Relaxed crystal structures

CsPdPb (P4/nmm), relaxed in r2SCAN:
{"group": "P4/nmm", "origin": 2, "cell": {"a": 5.043, "c": 8.541}, "sites": [["Pd", "2a", 0.75, 0.25, 0], ["Pb", "2c", 0.25, 0.25, 0.1297], ["Cs", "2c", 0.25, 0.25, 0.6687]]}

CsPdTl (P4/nmm), relaxed in r2SCAN:
{"group": "P4/nmm", "origin": 2, "cell": {"a": 4.853, "c": 8.9}, "sites": [["Pd", "2a", 0.75, 0.25, 0], ["Tl", "2c", 0.25, 0.25, 0.1544], ["Cs", "2c", 0.25, 0.25, 0.6748]]}
